Relaxed point defects in Pt7Ag3 (Amm2)

Each is one defect in a periodic cell, named by the atoms that it adds and removes. Nearby atoms may have rearranged, and its site needn't be the most stable one. Unless it was free, the lattice is the bulk crystal's, which may come from another functional.

One interstitial Cl atom (Ag21ClPt49), relaxed in r2SCAN with the lattice free:
71
Lattice="8.1057 4.0171 -0.0001 12.1584 6.0256 -9.8957 12.1308 20.1407 -19.7914" pbc="T T T"
Pt 26.319 26.256 -27.688
Pt 22.192 24.22 -25.825
Pt 28.189 26.228 -25.718
Pt 22.236 22.158 -23.956
Ag 24.208 24.137 -23.918
Ag 28.339 24.152 -23.869
Pt 18.13 22.186 -23.843
Ag 17.971 20.135 -22.005
Ag 22.496 20.136 -22.006
Pt 20.234 22.332 -21.97
Ag 22.302 24.166 -21.856
Pt 24.286 22.144 -21.802
Cl 20.235 20.135 -20.887
Ag 18.229 18.117 -19.791
Pt 24.299 20.121 -19.826
Pt 16.166 20.152 -19.826
Ag 18.207 22.173 -19.813
Ag 22.236 22.156 -19.792
Pt 20.23 20.136 -18.672
Pt 24.36 18.04 -17.889
Pt 16.179 18.126 -17.851
Pt 18.201 16.025 -17.793
Pt 20.271 17.762 -17.756
Pt 12.092 18.494 -17.756
Pt 14.502 16.073 -17.692
Pt 17.854 20.183 -17.691
Pt 12.125 16.12 -16.059
Pt 14.221 14.043 -15.931
Pt 18.246 14.036 -15.873
Pt 14.128 18.131 -15.931
Pt 18.232 18.123 -15.932
Pt 20.259 15.952 -15.84
Pt 16.329 16.052 -15.826
Pt 14.178 16.105 -14.061
Ag 12.205 14.127 -14.024
Pt 14.153 12.056 -13.942
Pt 18.22 12.074 -13.934
Ag 16.187 14.004 -13.918
Pt 18.282 16.077 -13.949
Ag 20.256 14.037 -13.843
Pt 8.072 11.915 -12.074
Ag 14.111 14.097 -11.961
Ag 14.168 10.066 -11.919
Pt 12.159 12.054 -11.907
Pt 16.182 12.092 -11.903
Pt 20.259 12.057 -11.902
Ag 18.239 14.069 -11.924
Ag 14.169 8.05 -9.97
Ag 10.115 8.057 -9.964
Pt 8.076 10.046 -9.955
Ag 14.166 12.081 -9.97
Pt 12.148 10.054 -9.934
Pt 16.187 10.077 -9.934
Ag 10.101 12.073 -9.917
Pt 8.081 8.05 -8.009
Pt 12.149 8.064 -8.009
Pt 16.134 8.119 -7.994
Pt 10.061 6.122 -7.914
Pt 10.169 9.992 -7.914
Pt 14.167 10.066 -7.937
Pt 4.056 6.023 -6.012
Pt 8.067 6.074 -6.012
Pt 10.114 8.057 -5.967
Pt 14.142 8.105 -5.977
Pt 12.13 6.188 -5.944
Ag 8.095 4.12 -4.022
Pt 10.129 6.066 -4.046
Ag 4.026 4.086 -3.947
Pt 4.018 2.051 -2.011
Ag 6.043 4.054 -2.028
Pt 8.101 4.058 -0.061
